Relaxed structures from a DFT study of the reaction SbH3(g) → SbH2* + H* (dissociative adsorption) at the two atoms of one dimer (bare Ge and bare Ge) on otherwise H-covered Si(001)-2×1

They can include metastable forms and reference structures, such as a clean host or a free molecule. Learned potentials proposed many of the starting structures, and made any amorphous part.

A slab (Ge2H49SbSi110), relaxed in r2SCAN+rVV10 with the first 64 atoms held:
162
Lattice="15.3748 0 0 0 15.3748 0 0 0 25" pbc="T T F"
H 1.922 0.789 6
H 5.766 0.789 6
H 9.609 0.789 6
H 13.453 0.789 6
H 1.922 3.055 6
H 5.766 3.055 6
H 9.609 3.055 6
H 13.453 3.055 6
H 1.922 4.633 6
H 5.766 4.633 6
H 9.609 4.633 6
H 13.453 4.633 6
H 1.922 6.899 6
H 5.766 6.899 6
H 9.609 6.899 6
H 13.453 6.899 6
H 1.922 8.476 6
H 5.766 8.476 6
H 9.609 8.476 6
H 13.453 8.476 6
H 1.922 10.742 6
H 5.766 10.742 6
H 9.609 10.742 6
H 13.453 10.742 6
H 1.922 12.32 6
H 5.766 12.32 6
H 9.609 12.32 6
H 13.453 12.32 6
H 1.922 14.586 6
H 5.766 14.586 6
H 9.609 14.586 6
H 13.453 14.586 6
Si 1.922 1.922 6.968
Si 5.766 1.922 6.968
Si 9.609 1.922 6.968
Si 13.453 1.922 6.968
Si 1.922 5.766 6.968
Si 5.766 5.766 6.968
Si 9.609 5.766 6.968
Si 13.453 5.766 6.968
Si 1.922 9.609 6.968
Si 5.766 9.609 6.968
Si 9.609 9.609 6.968
Si 13.453 9.609 6.968
Si 1.922 13.453 6.968
Si 5.766 13.453 6.968
Si 9.609 13.453 6.968
Si 13.453 13.453 6.968
Si 0 1.922 8.327
Si 3.844 1.922 8.327
Si 7.687 1.922 8.327
Si 11.531 1.922 8.327
Si 0 5.766 8.327
Si 3.844 5.766 8.327
Si 7.687 5.766 8.327
Si 11.531 5.766 8.327
Si 0 9.609 8.327
Si 3.844 9.609 8.327
Si 7.687 9.609 8.327
Si 11.531 9.609 8.327
Si 0 13.453 8.327
Si 3.844 13.453 8.327
Si 7.687 13.453 8.327
Si 11.531 13.453 8.327
Si 3.877 0 9.684
Si 7.656 0 9.683
Si 11.567 0 9.682
Si 15.343 0 9.683
Si 3.874 3.843 9.683
Si 7.657 3.844 9.685
Si 11.566 3.844 9.684
Si 15.339 3.845 9.686
Si 3.874 7.687 9.683
Si 7.66 7.687 9.684
Si 11.568 7.687 9.685
Si 15.338 7.687 9.686
Si 3.872 11.532 9.681
Si 7.656 11.531 9.684
Si 11.564 11.531 9.685
Si 15.337 11.53 9.685
Si 1.922 0.001 10.958
Si 1.921 3.845 10.959
Si 9.612 3.842 10.96
Si 1.92 7.687 10.958
Si 9.612 7.683 10.96
Si 1.918 11.532 10.957
Si 9.609 11.53 10.961
Si 9.612 15.372 10.954
Si 5.767 0 11.125
Si 13.456 0 11.124
Si 5.764 3.84 11.121
Si 13.451 3.85 11.132
Si 5.767 7.686 11.118
Si 13.453 7.687 11.134
Si 5.761 11.539 11.117
Si 13.45 11.525 11.132
Si 1.922 1.923 12.275
Si 9.618 1.917 12.269
Si 1.919 5.767 12.277
Si 9.648 5.765 12.282
Si 1.915 9.61 12.273
Si 9.653 9.602 12.28
Si 1.921 13.454 12.274
Si 9.614 13.454 12.273
Si 5.768 1.922 12.527
Si 13.454 1.922 12.524
Si 5.757 5.765 12.518
Si 13.432 5.768 12.541
Si 5.75 9.612 12.509
Si 13.431 9.607 12.54
Si 5.767 13.454 12.529
Si 13.452 13.453 12.524
Si 7.791 5.715 13.74
Si 7.785 9.67 13.724
Si 0.109 1.923 13.767
Si 3.736 1.923 13.768
Si 7.804 1.915 13.758
Si 11.427 1.923 13.766
Si 0.1 5.767 13.764
Si 3.734 5.766 13.772
Si 11.421 5.837 13.82
Si 11.422 9.537 13.822
Si 0.099 9.611 13.763
Si 3.73 9.615 13.765
Si 11.425 13.449 13.767
Si 0.107 13.454 13.766
Si 3.734 13.455 13.766
Si 7.8 13.46 13.767
Ge 8.669 7.695 14.754
Si 0.717 0.001 14.986
Si 3.125 0.001 14.987
Si 8.413 0.002 14.986
Si 10.821 0 14.983
Si 0.715 3.847 14.986
Si 3.124 3.843 14.988
Si 8.437 3.824 14.978
Si 10.845 3.86 14.971
Si 0.707 7.69 14.983
Si 3.114 7.693 14.98
Si 0.713 11.53 14.985
Si 3.121 11.535 14.986
Si 8.433 11.545 14.98
Si 10.842 11.512 14.972
Ge 11.105 7.686 15.429
H 0.184 0 16.381
H 3.661 0.001 16.381
H 7.873 0.005 16.379
H 11.353 0 16.379
H 0.184 3.844 16.382
H 3.66 3.846 16.383
H 7.879 3.828 16.363
H 11.348 3.83 16.378
H 0.183 7.69 16.381
H 3.641 7.705 16.381
H 7.653 8.065 16.367
H 0.182 11.531 16.38
H 3.66 11.531 16.379
H 7.872 11.506 16.366
H 11.345 11.542 16.378
H 6.044 6.184 16.539
Sb 6.794 7.226 17.668
H 8.104 6.141 17.849

A slab (Ge2H49SbSi110), relaxed in r2SCAN+rVV10 with the first 64 atoms held:
162
Lattice="15.3748 0 0 0 15.3748 0 0 0 25" pbc="T T F"
H 1.922 0.789 6
H 5.766 0.789 6
H 9.609 0.789 6
H 13.453 0.789 6
H 1.922 3.055 6
H 5.766 3.055 6
H 9.609 3.055 6
H 13.453 3.055 6
H 1.922 4.633 6
H 5.766 4.633 6
H 9.609 4.633 6
H 13.453 4.633 6
H 1.922 6.899 6
H 5.766 6.899 6
H 9.609 6.899 6
H 13.453 6.899 6
H 1.922 8.476 6
H 5.766 8.476 6
H 9.609 8.476 6
H 13.453 8.476 6
H 1.922 10.742 6
H 5.766 10.742 6
H 9.609 10.742 6
H 13.453 10.742 6
H 1.922 12.32 6
H 5.766 12.32 6
H 9.609 12.32 6
H 13.453 12.32 6
H 1.922 14.586 6
H 5.766 14.586 6
H 9.609 14.586 6
H 13.453 14.586 6
Si 1.922 1.922 6.968
Si 5.766 1.922 6.968
Si 9.609 1.922 6.968
Si 13.453 1.922 6.968
Si 1.922 5.766 6.968
Si 5.766 5.766 6.968
Si 9.609 5.766 6.968
Si 13.453 5.766 6.968
Si 1.922 9.609 6.968
Si 5.766 9.609 6.968
Si 9.609 9.609 6.968
Si 13.453 9.609 6.968
Si 1.922 13.453 6.968
Si 5.766 13.453 6.968
Si 9.609 13.453 6.968
Si 13.453 13.453 6.968
Si 0 1.922 8.327
Si 3.844 1.922 8.327
Si 7.687 1.922 8.327
Si 11.531 1.922 8.327
Si 0 5.766 8.327
Si 3.844 5.766 8.327
Si 7.687 5.766 8.327
Si 11.531 5.766 8.327
Si 0 9.609 8.327
Si 3.844 9.609 8.327
Si 7.687 9.609 8.327
Si 11.531 9.609 8.327
Si 0 13.453 8.327
Si 3.844 13.453 8.327
Si 7.687 13.453 8.327
Si 11.531 13.453 8.327
Si 3.877 0 9.683
Si 7.653 0 9.684
Si 11.563 0 9.684
Si 15.342 0 9.685
Si 3.88 3.844 9.686
Si 7.651 3.843 9.683
Si 11.559 3.844 9.685
Si 15.345 3.842 9.682
Si 3.882 7.687 9.685
Si 7.651 7.688 9.686
Si 11.558 7.687 9.683
Si 15.345 7.688 9.683
Si 3.882 11.531 9.685
Si 7.654 11.532 9.684
Si 11.56 11.531 9.685
Si 15.346 11.532 9.682
Si 1.922 0.001 10.958
Si 9.608 -0.001 10.958
Si 1.923 3.844 10.958
Si 9.603 3.843 10.96
Si 1.925 7.687 10.957
Si 9.607 7.687 10.96
Si 1.925 11.532 10.956
Si 9.606 11.529 10.963
Si 5.764 0 11.125
Si 13.452 0 11.126
Si 5.767 3.85 11.131
Si 13.455 3.837 11.117
Si 5.766 7.687 11.134
Si 13.452 7.688 11.116
Si 5.769 11.525 11.131
Si 13.455 11.538 11.118
Si 1.923 1.923 12.274
Si 9.604 1.92 12.274
Si 1.926 5.767 12.275
Si 9.565 5.767 12.277
Si 1.931 9.61 12.272
Si 9.571 9.605 12.283
Si 1.923 13.453 12.274
Si 9.605 13.453 12.275
Si 5.767 1.922 12.525
Si 13.451 1.921 12.529
Si 5.79 5.767 12.54
Si 13.464 5.763 12.51
Si 5.792 9.608 12.54
Si 13.465 9.613 12.51
Si 5.768 13.453 12.524
Si 13.452 13.453 12.529
Si 11.422 5.712 13.716
Si 11.429 9.661 13.726
Si 0.108 1.921 13.766
Si 3.736 1.923 13.767
Si 7.794 1.924 13.77
Si 11.418 1.916 13.767
Si 0.109 5.764 13.767
Si 3.744 5.766 13.763
Si 7.798 5.843 13.821
Si 7.8 9.53 13.822
Si 0.114 9.615 13.761
Si 3.747 9.61 13.763
Si 7.794 13.449 13.77
Si 0.109 13.455 13.766
Si 3.737 13.453 13.766
Si 11.419 13.458 13.768
Ge 10.607 7.686 14.818
Si 0.719 0 14.987
Si 3.128 0 14.986
Si 8.397 -0.001 14.985
Si 10.805 0 14.99
Si 0.721 3.843 14.985
Si 3.13 3.847 14.985
Si 10.785 3.834 14.975
Si 8.375 3.865 14.969
Si 0.728 7.691 14.974
Si 3.137 7.689 14.982
Si 0.722 11.534 14.984
Si 3.131 11.529 14.984
Si 8.377 11.509 14.97
Si 10.787 11.541 14.98
Ge 8.122 7.686 15.436
H 0.183 0 16.381
H 3.66 0.001 16.381
H 7.867 -0.001 16.382
H 11.345 0.001 16.383
H 0.181 3.846 16.38
H 3.659 3.845 16.382
H 7.876 3.835 16.378
H 11.343 3.874 16.365
H 0.193 7.696 16.373
H 3.655 7.689 16.383
H 0.181 11.525 16.378
H 3.66 11.532 16.381
H 7.876 11.539 16.378
H 11.342 11.508 16.37
Sb 12.078 7.596 17.115
H 13.251 6.385 17.269
H 13.029 8.92 17.575
H 11.28 7.353 18.59

A slab (Ge2H49SbSi110), relaxed in r2SCAN+rVV10 with the first 64 atoms held:
162
Lattice="15.3748 0 0 0 15.3748 0 0 0 25" pbc="T T F"
H 1.922 0.789 6
H 5.766 0.789 6
H 9.609 0.789 6
H 13.453 0.789 6
H 1.922 3.055 6
H 5.766 3.055 6
H 9.609 3.055 6
H 13.453 3.055 6
H 1.922 4.633 6
H 5.766 4.633 6
H 9.609 4.633 6
H 13.453 4.633 6
H 1.922 6.899 6
H 5.766 6.899 6
H 9.609 6.899 6
H 13.453 6.899 6
H 1.922 8.476 6
H 5.766 8.476 6
H 9.609 8.476 6
H 13.453 8.476 6
H 1.922 10.742 6
H 5.766 10.742 6
H 9.609 10.742 6
H 13.453 10.742 6
H 1.922 12.32 6
H 5.766 12.32 6
H 9.609 12.32 6
H 13.453 12.32 6
H 1.922 14.586 6
H 5.766 14.586 6
H 9.609 14.586 6
H 13.453 14.586 6
Si 1.922 1.922 6.968
Si 5.766 1.922 6.968
Si 9.609 1.922 6.968
Si 13.453 1.922 6.968
Si 1.922 5.766 6.968
Si 5.766 5.766 6.968
Si 9.609 5.766 6.968
Si 13.453 5.766 6.968
Si 1.922 9.609 6.968
Si 5.766 9.609 6.968
Si 9.609 9.609 6.968
Si 13.453 9.609 6.968
Si 1.922 13.453 6.968
Si 5.766 13.453 6.968
Si 9.609 13.453 6.968
Si 13.453 13.453 6.968
Si 0 1.922 8.327
Si 3.844 1.922 8.327
Si 7.687 1.922 8.327
Si 11.531 1.922 8.327
Si 0 5.766 8.327
Si 3.844 5.766 8.327
Si 7.687 5.766 8.327
Si 11.531 5.766 8.327
Si 0 9.609 8.327
Si 3.844 9.609 8.327
Si 7.687 9.609 8.327
Si 11.531 9.609 8.327
Si 0 13.453 8.327
Si 3.844 13.453 8.327
Si 7.687 13.453 8.327
Si 11.531 13.453 8.327
Si 3.877 0 9.685
Si 7.656 0 9.684
Si 11.566 0 9.683
Si 15.343 0 9.683
Si 3.873 3.842 9.682
Si 7.657 3.844 9.684
Si 11.565 3.844 9.685
Si 15.338 3.844 9.685
Si 3.874 7.687 9.683
Si 7.66 7.687 9.684
Si 11.569 7.687 9.686
Si 15.338 7.687 9.685
Si 3.872 11.532 9.682
Si 7.657 11.531 9.684
Si 11.566 11.531 9.685
Si 15.338 11.531 9.685
Si 1.922 0 10.958
Si 9.611 -0.001 10.956
Si 1.919 3.843 10.957
Si 9.61 3.843 10.961
Si 1.92 7.687 10.957
Si 9.613 7.686 10.96
Si 1.919 11.531 10.957
Si 9.61 11.532 10.961
Si 5.767 0 11.126
Si 13.456 0 11.125
Si 5.763 3.837 11.118
Si 13.452 3.85 11.132
Si 5.768 7.687 11.117
Si 13.454 7.687 11.135
Si 5.763 11.538 11.118
Si 13.452 11.525 11.132
Si 1.922 1.922 12.274
Si 9.615 1.92 12.273
Si 1.917 5.765 12.273
Si 9.652 5.768 12.283
Si 1.918 9.609 12.273
Si 9.655 9.605 12.28
Si 1.922 13.453 12.274
Si 9.615 13.454 12.274
Si 5.767 1.921 12.529
Si 13.453 1.922 12.525
Si 5.753 5.763 12.511
Si 13.434 5.767 12.541
Si 5.753 9.612 12.51
Si 13.435 9.608 12.54
Si 5.768 13.453 12.53
Si 13.453 13.453 12.524
Si 7.787 5.71 13.733
Si 7.788 9.669 13.727
Si 0.109 1.922 13.767
Si 3.735 1.921 13.767
Si 7.801 1.916 13.765
Si 11.426 1.925 13.768
Si 0.103 5.767 13.765
Si 3.732 5.763 13.764
Si 11.424 5.839 13.82
Si 11.427 9.537 13.819
Si 0.103 9.607 13.764
Si 3.732 9.612 13.765
Si 0.109 13.453 13.767
Si 3.735 13.454 13.767
Si 7.801 13.458 13.768
Si 11.427 13.451 13.768
Ge 8.665 7.69 14.751
Si 0.718 0 14.986
Si 3.126 0 14.987
Si 8.414 0.001 14.989
Si 10.822 0.001 14.985
Si 0.716 3.846 14.985
Si 3.124 3.843 14.985
Si 8.436 3.829 14.981
Si 10.845 3.864 14.972
Si 0.717 7.687 14.985
Si 3.126 7.687 14.98
Si 0.715 11.528 14.985
Si 3.123 11.533 14.985
Si 8.438 11.544 14.982
Si 10.846 11.512 14.972
Ge 11.099 7.689 15.425
H 7.397 7.802 16.209
H 0.185 0 16.381
H 3.662 0 16.381
H 7.875 0.001 16.382
H 11.353 0.001 16.381
H 0.186 3.844 16.381
H 3.664 3.849 16.378
H 11.348 3.834 16.38
H 7.875 3.853 16.367
H 0.191 7.688 16.383
H 3.671 7.687 16.374
H 0.184 11.53 16.381
H 3.66 11.532 16.379
H 7.878 11.506 16.368
H 11.35 11.541 16.379
H 8.469 6.261 17.823
Sb 7.327 7.525 17.954
H 8.575 8.668 18.191
